Relaxed point defects in BaLa3MgAlO8 (Amm2)

Each is one defect in a periodic cell, named by the atoms that it adds and removes. Nearby atoms may have rearranged, and its site needn't be the most stable one. Unless it was free, the lattice is the bulk crystal's, which may come from another functional.

One interstitial La atom (Al6Ba6La19Mg6O48, charge +3), loosely relaxed in r2SCAN:
85
Lattice="-10.8633 0 0 -5.4316 8.2118 -6.4107 -5.4316 -8.2118 -6.4107" pbc="T T T"
Mg -13.595 -0.103 -11.075
O -15.02 1.286 -10.997
O -17.643 1.413 -10.953
O -17.679 -1.491 -10.928
O -14.994 -1.524 -10.877
O -12.233 -1.493 -10.924
Mg -19.021 0.048 -10.883
O -9.534 1.467 -10.878
O -9.621 -1.346 -10.792
O -12.201 1.434 -10.794
Al -10.831 2.734 -10.589
La -13.898 2.327 -9.307
La -13.588 -2.769 -9.163
La -16.375 -0.108 -9.241
La -8.034 2.714 -9.192
La -8.102 -2.797 -9.14
La -10.87 -0.021 -9.136
O -16.447 -2.943 -9.048
O -16.293 2.569 -9.007
O -10.858 -2.682 -8.906
O -13.627 -0.123 -8.747
O -8.016 -0.042 -8.703
O -10.6 2.483 -8.714
Ba -12.23 4.205 -7.755
O -13.588 2.345 -6.856
O -10.362 5.505 -6.877
O -16.456 -5.468 -6.845
O -13.547 -2.924 -6.822
O -8.044 -2.747 -6.78
O -8.156 2.803 -6.754
O -16.322 5.486 -6.752
O -10.853 -5.532 -6.707
O -16.332 -0.036 -6.671
O -10.785 0.082 -6.692
Ba -10.866 8.143 -6.453
Ba -5.492 -8.115 -6.392
La -8.072 -5.509 -6.362
Ba -16.257 -2.835 -6.413
Ba -10.765 -2.784 -6.406
Ba -16.289 2.732 -6.405
La -13.589 -5.518 -6.319
La -7.978 -0.174 -6.29
La -13.512 0.018 -6.346
La -8.061 5.384 -6.328
La -10.458 2.442 -6.217
La -14.034 5.887 -6.168
O -12.13 4.16 -5.038
Mg -13.435 -2.762 -4.753
O -14.796 -1.251 -4.653
Mg -13.501 2.772 -4.735
Al -10.871 -5.53 -4.647
O -12.123 -1.283 -4.567
O -9.439 -1.331 -4.552
Al -5.346 0.042 -4.593
O -9.397 1.227 -4.562
Al -10.868 5.394 -4.552
O -9.442 -4.301 -4.521
O -12.139 -4.208 -4.519
O -6.65 -1.331 -4.451
Al -10.774 -0.055 -4.512
O -3.997 1.333 -4.534
O -12.041 1.361 -4.539
O -9.529 4.055 -4.51
O -4.067 4.24 -4.495
O -4.04 -4.177 -4.421
Mg -8.073 -2.799 -4.43
O -6.68 1.291 -4.449
Mg -8.046 2.697 -4.418
O -6.724 4.124 -4.362
Al -5.484 5.461 -4.32
O -6.671 -4.173 -4.053
La -4.909 -2.415 -2.951
La -10.862 -2.711 -2.823
La -8.145 -0.03 -2.759
La -2.564 0.107 -2.81
La -5.315 2.666 -2.786
La -10.828 2.723 -2.747
O -10.795 -0.005 -2.595
O -5.197 0.001 -2.621
O -2.55 -2.632 -2.363
O -2.669 2.818 -2.366
O -8.244 2.618 -2.282
O -8.49 -2.435 -2.231
O -2.679 0.216 -0.413
O -8.201 -0.005 -0.319

One interstitial Mg atom (Al6Ba6La18Mg7O48, charge +2), loosely relaxed in r2SCAN:
85
Lattice="-10.8633 0 0 -5.4316 8.2118 -6.4107 -5.4316 -8.2118 -6.4107" pbc="T T T"
O -20.366 1.523 -11.562
Mg -19.067 0.067 -11.151
O -14.996 -1.451 -10.99
O -17.696 -1.39 -10.958
O -9.595 -1.424 -10.927
Mg -13.641 -0.021 -10.922
O -14.961 1.424 -10.896
O -12.169 1.367 -10.876
O -17.635 1.523 -10.906
O -12.291 -1.544 -10.839
La -13.665 -2.72 -9.201
La -8.173 -2.701 -9.219
La -16.317 -0.029 -9.235
La -10.846 -0.021 -9.21
La -13.554 2.7 -9.199
O -10.606 2.514 -9.084
La -8.151 2.724 -9.147
O -16.341 -2.695 -9.045
O -16.18 2.77 -8.96
O -10.762 -2.8 -8.942
O -8.288 0.171 -8.775
O -13.772 -0.104 -8.746
Mg -14.987 -6.793 -7.295
O -16.54 -5.527 -6.951
O -11.13 -0.037 -6.948
O -10.878 -5.412 -6.771
O -13.466 -2.705 -6.779
O -8.105 -2.515 -6.816
O -16.451 -0.013 -6.752
O -13.551 2.564 -6.832
O -8.122 2.918 -6.802
O -16.374 5.392 -6.824
O -10.882 5.463 -6.711
Ba -10.859 2.671 -6.477
Ba -10.896 -8.175 -6.434
La -8.115 -5.553 -6.356
Ba -16.246 -2.765 -6.443
Ba -10.764 -2.63 -6.379
La -8.079 -0.066 -6.361
La -13.507 0.002 -6.374
Ba -16.291 2.717 -6.417
La -8.246 5.338 -6.345
La -13.604 5.518 -6.338
Ba -5.768 7.886 -6.345
La -13.208 -5.063 -6.209
O -9.485 1.243 -4.688
Mg -13.596 2.737 -4.687
Al -5.363 -5.521 -4.553
Mg -8.075 -2.777 -4.608
O -4.029 -1.258 -4.591
Al -5.4 -0.012 -4.555
Mg -8.163 2.698 -4.626
O -12.253 4.213 -4.598
O -4.102 4.193 -4.583
Al -10.911 5.508 -4.614
O -9.436 -4.209 -4.546
O -6.683 -4.233 -4.498
O -4.009 -4.168 -4.513
O -6.703 -1.351 -4.507
O -6.759 1.277 -4.477
O -4.09 1.306 -4.514
O -9.549 4.162 -4.512
Al -10.784 -5.469 -4.409
O -12.087 -4.073 -4.38
Mg -13.524 -2.647 -4.398
O -9.485 -1.297 -4.389
O -12.17 1.314 -4.413
O -6.786 4.106 -4.351
Al -5.461 5.418 -4.387
O -12.095 -1.247 -4.19
Al -10.793 0.058 -4.227
La -8.013 -0.075 -2.867
La -10.995 2.89 -2.93
La -10.719 -2.823 -2.775
La -5.382 -2.732 -2.813
La -2.813 0.065 -2.785
La -5.345 2.762 -2.82
O -5.368 -0.075 -2.598
O -10.549 0.348 -2.392
O -8.113 -2.852 -2.309
O -2.916 -2.691 -2.28
O -2.832 2.85 -2.349
O -8.411 2.57 -2.081
O -8.266 -0.153 -0.491
O -2.804 0.199 -0.41

One interstitial Al atom (Al7Ba6La18Mg6O48, charge +3), loosely relaxed in r2SCAN:
85
Lattice="-10.8633 0 0 -5.4316 8.2118 -6.4107 -5.4316 -8.2118 -6.4107" pbc="T T T"
O -17.731 -1.396 -11.088
O -9.578 -1.441 -10.981
Mg -13.657 -0.012 -10.967
Mg -19.076 0.069 -11.033
O -12.297 -1.522 -10.926
O -15.023 -1.426 -10.946
O -15.005 1.425 -10.9
O -12.215 1.397 -10.871
O -17.652 1.511 -10.921
O -9.589 1.431 -10.787
La -13.635 -2.719 -9.237
La -8.21 -2.666 -9.218
La -16.327 -0.056 -9.214
La -10.922 -0.079 -9.235
La -13.549 2.709 -9.181
O -16.472 -2.679 -9.081
La -8.162 2.713 -9.139
O -10.849 -2.701 -8.995
O -10.964 2.903 -8.966
O -16.274 2.761 -8.938
O -13.687 -0.089 -8.753
O -8.093 0.022 -8.742
O -15.884 -5.646 -7.014
O -10.865 -5.416 -6.87
O -11.099 -0.045 -6.942
O -13.479 -2.805 -6.826
O -8.165 -2.56 -6.837
O -13.6 2.634 -6.814
O -8.155 2.911 -6.817
O -16.282 5.441 -6.786
O -16.309 -0.035 -6.716
O -10.801 5.477 -6.693
Ba -16.218 -2.809 -6.476
Ba -10.868 2.674 -6.46
Ba -10.821 -2.67 -6.405
La -8.1 -0.092 -6.391
La -13.506 -0.007 -6.395
Ba -5.469 2.707 -6.422
La -8.285 -5.548 -6.33
La -13.666 5.406 -6.304
La -8.244 5.351 -6.344
Ba -5.653 8.065 -6.315
La -13.333 -5.181 -6.155
O -9.461 1.191 -4.777
O -6.747 -4.28 -4.748
Mg -8.092 -2.816 -4.726
Al -5.358 -0.05 -4.678
Mg -13.627 2.716 -4.703
O -12.291 4.217 -4.67
Al -10.929 5.537 -4.684
O -6.662 -1.421 -4.608
O -3.985 -1.277 -4.635
Mg -8.191 2.665 -4.581
O -9.491 -4.21 -4.504
O -4.047 -4.187 -4.492
O -6.745 1.218 -4.55
O -4.089 1.297 -4.495
O -9.591 4.165 -4.49
O -4.136 4.157 -4.543
Al -5.474 5.431 -4.469
Al -10.833 -5.48 -4.357
Al -5.427 -5.494 -4.386
O -12.129 -4.106 -4.403
Mg -13.521 -2.672 -4.401
O -9.479 -1.339 -4.411
O -12.163 1.306 -4.413
O -6.808 4.111 -4.408
Al -10.764 0.052 -4.289
O -12.066 -1.254 -4.159
La -7.86 -0.246 -2.984
La -11.131 3.007 -3
La -5.408 2.742 -2.861
La -10.733 -2.822 -2.779
La -5.36 -2.786 -2.769
La -2.836 0.035 -2.787
O -5.382 -0.136 -2.635
O -10.424 0.411 -2.454
O -8.274 2.487 -2.354
O -8.044 -2.782 -2.303
O -2.875 -2.705 -2.289
O -2.698 2.871 -2.323
Al -9.392 1.452 -1.451
O -8.359 0.393 -0.485
O -2.792 0.225 -0.402
Ba -5.488 0.048 -0.048

O in place of one Ba atom (Al6Ba5La18Mg6O49, charge -2), loosely relaxed in r2SCAN:
84
Lattice="-10.8633 0 0 -5.4316 8.2118 -6.4107 -5.4316 -8.2118 -6.4107" pbc="T T T"
Mg -19.069 0.001 -11.104
Mg -13.528 -0.012 -11.084
O -12.202 -1.467 -10.881
O -9.533 -1.456 -10.854
O -17.646 -1.439 -10.923
O -14.949 -1.441 -10.909
O -17.656 1.442 -10.944
O -14.939 1.429 -10.925
O -12.211 1.464 -10.893
O -9.515 1.474 -10.897
La -10.869 0.017 -9.4
La -16.301 -0.004 -9.292
La -13.573 -2.727 -9.199
La -8.146 -2.719 -9.204
La -13.588 2.704 -9.199
La -8.139 2.692 -9.198
O -16.31 -2.754 -8.997
O -10.875 -2.839 -8.992
O -16.294 2.77 -9.011
O -10.876 2.777 -8.986
O -13.511 -0.032 -8.723
O -8.142 0.017 -8.725
O -16.221 0.002 -6.949
O -13.615 -2.747 -6.811
O -8.119 -2.594 -6.818
O -13.577 2.494 -6.799
O -8.159 2.549 -6.807
O -10.814 5.469 -6.767
O -10.883 -5.481 -6.699
O -16.281 5.377 -6.691
O -16.303 -5.29 -6.59
O -10.806 0.04 -6.644
Ba -10.862 -2.745 -6.442
Ba -5.434 -2.652 -6.396
La -13.642 0.021 -6.352
Ba -10.864 2.747 -6.424
Ba -5.435 2.686 -6.407
Ba -10.868 8.203 -6.414
La -8.014 -5.553 -6.317
La -13.69 -5.47 -6.318
La -8.14 0.001 -6.349
La -13.719 5.608 -6.33
La -8.044 5.594 -6.33
Al -10.862 -0.014 -4.683
Al -10.862 -5.476 -4.605
Al -5.43 -5.455 -4.569
O -9.506 -4.196 -4.567
Mg -13.57 -2.719 -4.595
Mg -8.158 -2.728 -4.61
O -12.222 -1.278 -4.604
Mg -13.572 2.726 -4.602
Mg -8.156 2.721 -4.615
O -12.216 4.189 -4.555
O -12.21 -4.181 -4.538
O -6.784 -4.15 -4.473
O -9.524 -1.304 -4.544
O -6.77 1.281 -4.484
O -9.513 4.184 -4.532
O -6.784 4.156 -4.527
O -4.086 4.16 -4.524
Al -10.864 5.473 -4.548
Al -5.435 5.459 -4.544
O -4.084 -4.141 -4.449
O -6.762 -1.291 -4.406
O -4.112 -1.29 -4.399
O -12.163 1.304 -4.396
O -9.559 1.299 -4.389
O -4.097 1.289 -4.443
Al -5.435 0.01 -4.272
La -10.858 -2.864 -2.763
La -5.432 -2.786 -2.783
La -5.437 2.763 -2.761
La -10.862 2.851 -2.764
La -8.281 0.009 -2.709
La -2.556 0.007 -2.702
O -10.866 -0.401 -2.615
O -5.468 0.08 -2.47
O -8.239 -2.814 -2.282
O -2.579 -2.749 -2.285
O -8.137 2.772 -2.267
O -2.716 2.812 -2.257
O -10.931 0.741 -1.699
O -8.091 -0.164 -0.382
O -2.791 -0.095 -0.368

O in place of one Ba atom (Al6Ba5La18Mg6O49, charge -4), loosely relaxed in r2SCAN:
84
Lattice="-10.8633 0 0 -5.4316 8.2118 -6.4107 -5.4316 -8.2118 -6.4107" pbc="T T T"
Mg -13.511 0.03 -11.216
Mg -19.057 0.004 -11.129
O -14.886 -1.446 -11.034
O -12.18 -1.44 -10.959
O -9.462 -1.479 -10.882
O -17.62 -1.404 -10.901
O -9.547 1.411 -10.943
O -17.632 1.471 -10.86
O -12.23 1.47 -10.872
O -14.987 1.447 -10.847
La -10.853 -0.026 -9.405
La -13.549 -2.677 -9.251
La -16.243 -0.034 -9.268
La -8.129 -2.696 -9.2
La -13.559 2.699 -9.199
La -8.249 2.687 -9.187
O -10.876 -2.724 -8.985
O -16.198 -2.628 -9.015
O -10.847 2.736 -9.018
O -16.203 2.794 -8.903
O -13.631 0.011 -8.678
O -8.305 -0.004 -8.694
O -8.724 4.955 -8.742
O -11.052 -5.43 -6.931
O -16.464 -0.003 -6.947
O -8.341 -7.709 -6.765
O -13.537 -2.557 -6.845
O -8.133 -2.606 -6.806
O -8.06 2.73 -6.787
O -13.533 2.85 -6.798
O -16.424 -5.395 -6.719
O -11.019 -0.032 -6.686
O -10.94 5.475 -6.647
O -15.987 5.263 -6.539
Ba -10.869 -8.158 -6.403
Ba -10.873 -2.754 -6.384
Ba -16.266 -2.694 -6.425
Ba -16.242 2.651 -6.39
Ba -10.835 2.731 -6.438
La -8.08 5.411 -6.43
La -13.579 -5.564 -6.34
La -8.073 -5.476 -6.337
La -13.493 -0.091 -6.287
La -8.068 -0.03 -6.343
La -13.595 5.435 -6.301
O -4.064 -4.254 -4.715
O -9.435 1.274 -4.708
Al -5.436 -5.505 -4.643
O -9.484 -4.209 -4.554
Mg -8.144 -2.72 -4.585
Mg -13.536 2.732 -4.555
Mg -8.125 2.736 -4.62
Al -10.836 5.475 -4.569
Al -5.387 5.484 -4.62
O -6.754 -4.143 -4.477
Mg -13.594 -2.777 -4.472
O -9.515 -1.299 -4.505
O -6.749 -1.266 -4.486
O -4.083 -1.327 -4.497
Al -10.816 0.031 -4.545
O -12.151 1.332 -4.513
O -4.054 1.255 -4.528
O -12.18 4.194 -4.466
O -9.521 4.154 -4.495
O -6.751 4.172 -4.517
O -12.179 -4.15 -4.411
O -12.18 -1.29 -4.4
O -6.702 1.309 -4.377
O -4.055 4.137 -4.389
Al -10.86 -5.426 -4.319
Al -5.379 -0.024 -4.295
La -5.474 -2.804 -2.763
La -5.407 2.812 -2.823
La -8.217 0.059 -2.729
La -10.82 2.696 -2.743
La -10.791 -2.584 -2.618
La -2.555 0.082 -2.621
O -10.63 0.265 -2.647
O -5.333 -0.069 -2.488
O -8.177 -2.66 -2.284
O -8.29 2.742 -2.321
O -2.655 2.799 -2.319
O -1.547 -1.596 -1.52
O -8.046 0.175 -0.388

O in place of one Ba atom (Al6Ba5La18Mg6O49, charge -3, atomic moments summing to 0.9 μB), relaxed in r2SCAN:
84
Lattice="-10.8633 0 0 -5.4316 8.2118 -6.4107 -5.4316 -8.2118 -6.4107" pbc="T T T"
Mg -13.501 0.025 -11.204
Mg -19.053 0.007 -11.132
O -14.895 -1.456 -11.016
O -12.194 -1.454 -10.972
O -9.47 -1.468 -10.872
O -17.628 -1.417 -10.918
O -9.523 1.439 -10.928
O -17.621 1.459 -10.852
O -14.97 1.446 -10.85
O -12.209 1.471 -10.83
La -10.841 -0.032 -9.4
La -16.251 -0.035 -9.262
La -13.546 -2.662 -9.214
La -8.139 -2.699 -9.198
La -13.554 2.717 -9.201
La -8.213 2.699 -9.199
O -10.899 -2.737 -8.997
O -16.236 -2.622 -9.005
O -10.803 2.812 -9.001
O -16.218 2.847 -8.93
O -8.532 5.135 -8.797
O -13.652 -0.022 -8.683
O -8.29 0.03 -8.697
O -11.024 -5.452 -6.91
O -16.489 0.013 -6.935
O -8.286 -7.739 -6.779
O -13.536 -2.579 -6.821
O -8.125 -2.574 -6.804
O -13.544 2.81 -6.801
O -8.102 2.788 -6.784
O -16.393 -5.387 -6.693
O -11.022 -0.026 -6.727
O -10.86 5.454 -6.691
O -15.982 5.31 -6.578
Ba -10.85 -8.178 -6.404
Ba -16.262 -2.683 -6.431
Ba -10.855 -2.744 -6.408
Ba -16.258 2.666 -6.394
Ba -10.848 2.711 -6.42
La -13.577 -5.563 -6.341
La -8.06 -5.501 -6.343
La -13.487 -0.065 -6.306
La -8.084 -0.034 -6.345
La -8.174 5.343 -6.316
La -13.609 5.447 -6.308
O -4.061 -4.214 -4.652
O -9.459 1.26 -4.659
Al -5.421 -5.489 -4.623
O -9.48 -4.202 -4.561
Mg -13.572 -2.751 -4.551
Mg -8.134 -2.72 -4.601
Mg -13.545 2.74 -4.567
Mg -8.14 2.718 -4.563
Al -5.396 5.492 -4.635
O -12.176 -4.165 -4.47
O -6.751 -4.143 -4.484
O -9.521 -1.313 -4.482
O -6.746 -1.274 -4.464
O -4.075 -1.293 -4.535
Al -10.831 0.012 -4.495
O -12.17 1.315 -4.49
O -4.067 1.279 -4.516
O -9.534 4.146 -4.461
O -12.191 4.196 -4.48
O -6.765 4.168 -4.524
Al -10.849 5.47 -4.528
Al -10.851 -5.439 -4.366
O -12.176 -1.294 -4.402
O -6.722 1.302 -4.374
O -4.065 4.149 -4.41
Al -5.391 -0.011 -4.316
La -5.453 -2.785 -2.793
La -5.407 2.816 -2.82
La -10.764 -2.679 -2.684
La -8.228 0.032 -2.711
La -2.624 0.091 -2.666
La -10.834 2.678 -2.719
O -10.676 0.221 -2.602
O -5.306 -0.073 -2.499
O -8.167 -2.695 -2.288
O -8.28 2.727 -2.313
O -2.658 2.798 -2.318
O -1.662 -1.717 -1.558
O -8.041 0.161 -0.386

O in place of one Ba atom (Al6Ba5La18Mg6O49, charge +1, atomic moments summing to 0.9 μB), loosely relaxed in r2SCAN:
84
Lattice="-10.8633 0 0 -5.4316 8.2118 -6.4107 -5.4316 -8.2118 -6.4107" pbc="T T T"
Mg -19.025 0.002 -11.161
O -14.885 -1.454 -11.102
O -14.887 1.45 -11.095
O -9.489 -1.456 -10.94
O -17.609 -1.43 -10.941
Mg -13.501 -0.003 -10.912
O -17.609 1.431 -10.948
O -9.49 1.458 -10.946
O -12.174 -1.47 -10.801
O -12.179 1.47 -10.795
La -10.755 -0.001 -9.457
La -16.31 -0.004 -9.307
La -13.592 -2.741 -9.212
La -8.154 -2.718 -9.239
La -13.593 2.738 -9.204
La -8.161 2.707 -9.236
O -16.184 -2.721 -9.054
O -16.184 2.724 -9.055
O -10.719 -2.867 -9.02
O -10.728 2.875 -9.019
O -13.767 -0.014 -8.791
O -8.174 0.013 -8.747
O -16.419 -0.008 -6.873
O -11.005 -5.458 -6.755
O -13.531 -2.555 -6.832
O -8.129 -2.584 -6.799
O -13.528 2.51 -6.833
O -8.123 2.646 -6.803
O -11.009 5.459 -6.751
O -16.415 -5.398 -6.677
O -16.419 5.391 -6.701
O -10.897 -0.003 -6.633
Ba -10.844 -2.739 -6.462
La -13.645 -0.004 -6.469
Ba -10.842 2.74 -6.47
Ba -16.283 -2.698 -6.45
La -8.04 -0.012 -6.419
Ba -16.278 2.693 -6.447
La -13.604 5.575 -6.358
La -13.592 -5.555 -6.348
La -8.042 -5.383 -6.287
La -8.021 5.376 -6.295
Al -10.871 0 -4.787
Mg -13.554 -2.724 -4.678
Mg -13.553 2.723 -4.69
Al -10.842 -5.472 -4.597
Al -5.407 -5.469 -4.582
O -9.504 -4.163 -4.593
O -4.051 -4.166 -4.616
O -4.089 -1.282 -4.567
O -4.084 1.28 -4.561
Mg -8.158 2.696 -4.564
O -9.507 4.16 -4.581
O -4.046 4.169 -4.625
Al -10.842 5.472 -4.605
Al -5.405 5.468 -4.592
O -12.182 -4.158 -4.477
O -6.761 -4.139 -4.496
Mg -8.162 -2.693 -4.545
O -6.769 1.284 -4.457
O -6.756 4.137 -4.489
O -12.179 4.154 -4.483
O -12.171 -1.269 -4.371
O -6.767 -1.286 -4.443
Al -5.44 0.001 -4.428
O -12.166 1.273 -4.362
O -9.598 -1.262 -4.306
O -9.594 1.265 -4.331
La -2.784 -0.006 -2.93
La -10.868 -2.814 -2.783
La -5.375 -2.811 -2.799
La -8.108 0.009 -2.754
La -10.867 2.815 -2.806
La -5.372 2.82 -2.805
O -5.328 0.007 -2.566
O -8.273 -2.803 -2.298
O -2.807 -2.722 -2.264
O -2.804 2.746 -2.254
O -8.278 2.769 -2.292
O -11.255 0.028 -1.801
O -0.762 0.111 -0.497
O -8.017 -0.018 -0.428
O -2.191 0.027 -0.372
Ba -5.393 -0.002 -0.048

O in place of one La atom (Al6Ba6La17Mg6O49, charge -1, atomic moments summing to 1.7 μB), relaxed in r2SCAN:
84
Lattice="-10.8633 0 0 -5.4316 8.2118 -6.4107 -5.4316 -8.2118 -6.4107" pbc="T T T"
Mg -19.005 0.011 -11.185
Mg -13.576 0.004 -11.097
O -12.201 -1.459 -10.962
O -12.195 1.465 -10.954
O -14.953 -1.456 -10.945
O -17.657 -1.442 -10.901
O -17.641 1.444 -10.866
O -14.951 1.461 -10.935
O -9.502 -1.43 -10.844
O -9.51 1.429 -10.805
La -16.137 -0.011 -9.306
La -11.043 -0.011 -9.309
La -13.568 -2.798 -9.207
La -8.139 -2.835 -9.195
La -13.574 2.802 -9.211
La -8.133 2.86 -9.202
O -16.307 -2.767 -9.006
O -10.908 -2.802 -9.005
O -16.286 2.81 -8.998
O -10.901 2.814 -8.991
O -13.546 0.007 -8.867
O -7.808 0.204 -8.566
O -8.801 -0.456 -7.98
O -15.852 -0.001 -7.028
O -11.311 0.009 -6.979
O -8.135 -3.105 -6.834
O -13.575 -2.741 -6.808
O -13.585 2.821 -6.801
O -8.154 3.085 -6.841
O -16.199 -5.453 -6.69
O -10.888 -5.443 -6.677
O -16.198 5.445 -6.666
O -10.887 5.445 -6.667
Ba -10.875 -8.206 -6.413
Ba -10.802 -2.624 -6.43
Ba -5.469 -2.635 -6.43
La -13.591 -0.012 -6.357
Ba -10.813 2.626 -6.422
Ba -5.481 2.617 -6.429
La -13.58 -5.411 -6.348
La -8.144 -5.439 -6.336
La -13.584 5.342 -6.326
La -8.153 5.426 -6.329
Mg -8.142 -2.671 -4.704
Mg -8.146 2.675 -4.679
Mg -13.575 -2.706 -4.621
Mg -13.58 2.695 -4.585
Al -10.874 5.451 -4.552
Al -5.419 5.451 -4.551
Al -10.865 -5.445 -4.538
Al -5.418 -5.448 -4.519
O -6.765 -4.15 -4.514
O -12.198 -4.143 -4.516
O -9.518 -4.146 -4.497
O -4.085 -4.149 -4.5
O -12.199 -1.289 -4.499
O -4.092 -1.289 -4.499
O -12.198 1.285 -4.476
O -4.099 1.282 -4.487
O -12.202 4.141 -4.511
O -4.087 4.145 -4.484
O -9.526 4.153 -4.495
O -6.767 4.153 -4.534
O -9.591 -1.332 -4.343
O -6.7 -1.333 -4.347
Al -10.878 -0.002 -4.309
Al -5.419 -0.004 -4.305
O -9.594 1.335 -4.313
O -6.704 1.329 -4.323
La -8.145 -0.001 -2.872
La -10.847 -2.774 -2.779
La -5.456 -2.782 -2.775
La -10.857 2.795 -2.783
La -5.458 2.796 -2.782
La -2.711 -0.01 -2.743
O -10.978 -0.033 -2.477
O -5.313 -0.033 -2.476
O -2.694 -2.721 -2.319
O -2.699 2.735 -2.329
O -8.112 2.881 -2.266
O -8.121 -2.816 -2.248
O -2.716 0.035 -0.384
O -8.151 0.144 -0.425
Ba -10.842 0.002 -0.004

O in place of one La atom (Al6Ba6La17Mg6O49, charge -5), loosely relaxed in r2SCAN:
84
Lattice="-10.8633 0 0 -5.4316 8.2118 -6.4107 -5.4316 -8.2118 -6.4107" pbc="T T T"
Ba -10.835 0.032 -12.785
O -14.914 -1.415 -11.079
Mg -13.586 0.058 -11.072
O -17.612 -1.418 -11.043
Mg -18.994 0.017 -10.98
O -17.669 1.526 -11.031
O -12.214 1.5 -10.969
O -12.178 -1.411 -10.928
O -9.52 -1.436 -10.922
O -14.976 1.501 -10.918
O -9.526 1.439 -10.768
La -13.608 -2.654 -9.216
La -16.308 0.047 -9.228
La -10.946 0.051 -9.23
La -13.567 2.807 -9.239
O -16.122 -2.424 -9.056
La -8.123 2.673 -9.149
La -8.071 -2.587 -9.049
O -16.397 2.762 -8.991
O -10.986 2.788 -8.977
O -10.904 -2.674 -8.948
O -13.554 -0.014 -8.853
O -7.91 0.004 -8.905
O -6.903 -4.335 -8.07
O -11.259 0.08 -6.986
O -15.947 0.022 -6.942
O -13.633 -2.77 -6.793
O -13.604 2.757 -6.815
O -8.178 3.105 -6.827
O -16.211 5.47 -6.793
O -10.833 5.46 -6.75
O -8.39 -2.794 -6.686
O -10.894 -5.321 -6.61
O -15.932 -5.498 -6.495
La -8.212 -5.277 -6.451
Ba -5.522 -2.633 -6.462
Ba -10.86 -8.139 -6.421
Ba -10.896 -2.534 -6.378
La -13.621 0.07 -6.372
Ba -10.864 2.684 -6.389
Ba -5.471 2.688 -6.416
La -13.587 -5.336 -6.28
La -13.588 5.494 -6.286
La -8.145 5.512 -6.348
Mg -8.204 -2.617 -4.669
Mg -8.16 2.716 -4.734
Al -10.882 -5.408 -4.566
Al -5.412 -5.437 -4.554
O -6.773 -4.121 -4.567
O -4.123 1.272 -4.608
Al -10.843 5.526 -4.558
O -12.225 -4.092 -4.467
Mg -13.611 -2.669 -4.508
O -4.151 -1.297 -4.463
O -12.237 -1.201 -4.477
Mg -13.624 2.756 -4.517
O -12.204 4.227 -4.491
O -9.525 4.2 -4.465
O -6.783 4.223 -4.513
O -9.555 -4.107 -4.416
O -4.085 -4.132 -4.365
O -6.754 -1.298 -4.393
Al -5.461 0.02 -4.405
O -9.575 1.333 -4.418
O -12.223 1.383 -4.419
O -6.728 1.378 -4.395
O -4.112 4.185 -4.444
Al -5.418 5.49 -4.425
Al -10.909 0.08 -4.265
O -9.654 -1.304 -4.2
La -8.139 0.047 -2.872
La -10.925 -2.77 -2.768
La -5.5 -2.765 -2.797
La -5.514 2.783 -2.753
La -2.794 0.039 -2.732
La -10.743 2.835 -2.717
O -5.452 0.011 -2.529
O -10.992 0.16 -2.44
O -2.637 -2.634 -2.311
O -3.362 2.283 -2.25
O -8.014 -2.842 -2.24
O -8.137 2.802 -2.233
O -8.158 -0.109 -0.441
O -2.685 -0.081 -0.373

O in place of one La atom (Al6Ba6La17Mg6O49, charge -2, atomic moments summing to 0.9 μB), loosely relaxed in r2SCAN:
84
Lattice="-10.8633 0 0 -5.4316 8.2118 -6.4107 -5.4316 -8.2118 -6.4107" pbc="T T T"
Ba -21.704 0.003 -12.805
Ba -16.311 0.001 -12.81
Mg -19.006 0.005 -11.119
Mg -13.574 0.004 -11.066
O -17.657 -1.468 -10.94
O -14.953 -1.464 -10.94
O -12.201 -1.463 -10.947
O -9.51 -1.448 -10.853
O -17.638 1.462 -10.884
O -14.951 1.47 -10.938
O -12.197 1.471 -10.95
O -9.507 1.459 -10.875
La -16.152 0.005 -9.274
La -10.996 -0.006 -9.271
La -13.565 -2.786 -9.206
La -8.149 -2.811 -9.191
La -13.573 2.792 -9.216
La -8.131 2.847 -9.197
O -16.328 -2.762 -9.005
O -10.913 -2.825 -9.005
O -16.285 2.818 -8.998
O -10.867 2.791 -8.994
O -13.562 0.014 -8.871
O -7.95 0.162 -8.837
O -8.688 -0.476 -7.872
O -15.899 0.004 -7.036
O -11.286 0.011 -7.013
O -8.131 -3.109 -6.835
O -13.573 -2.717 -6.811
O -13.58 2.793 -6.805
O -8.152 3.088 -6.843
O -16.234 -5.439 -6.703
O -10.884 -5.44 -6.685
O -16.209 5.447 -6.674
O -10.866 5.432 -6.693
Ba -10.791 -2.596 -6.431
Ba -5.474 -2.608 -6.421
La -13.586 -0.015 -6.384
Ba -10.801 2.606 -6.423
Ba -5.489 2.608 -6.43
La -13.574 -5.427 -6.34
La -8.141 -5.438 -6.334
La -13.581 5.356 -6.327
La -8.158 5.433 -6.331
Mg -8.139 -2.667 -4.683
Mg -8.147 2.673 -4.672
Mg -13.572 -2.696 -4.626
Mg -13.58 2.693 -4.587
Al -5.428 5.445 -4.55
Al -10.862 -5.437 -4.544
Al -5.418 -5.445 -4.525
O -12.201 -4.14 -4.523
O -9.515 -4.141 -4.502
O -6.762 -4.145 -4.499
O -4.081 -4.143 -4.509
O -12.189 -1.288 -4.478
O -4.093 -1.286 -4.48
O -12.196 1.285 -4.473
O -4.103 1.287 -4.479
O -12.203 4.137 -4.515
O -6.774 4.15 -4.537
O -4.086 4.145 -4.493
O -9.527 4.15 -4.486
Al -10.872 5.449 -4.543
O -9.584 -1.328 -4.321
O -6.702 -1.328 -4.333
Al -10.874 0.001 -4.298
Al -5.417 -0.001 -4.298
O -9.59 1.336 -4.308
O -6.704 1.333 -4.314
La -8.142 0.001 -2.856
La -10.848 -2.78 -2.785
La -5.441 -2.776 -2.782
La -10.866 2.787 -2.78
La -5.452 2.797 -2.774
La -2.714 -0.007 -2.745
O -10.974 -0.007 -2.463
O -5.321 -0.021 -2.464
O -2.689 -2.725 -2.319
O -2.707 2.732 -2.328
O -8.119 2.875 -2.258
O -8.121 -2.826 -2.242
O -2.714 0.016 -0.377
O -8.151 0.115 -0.413
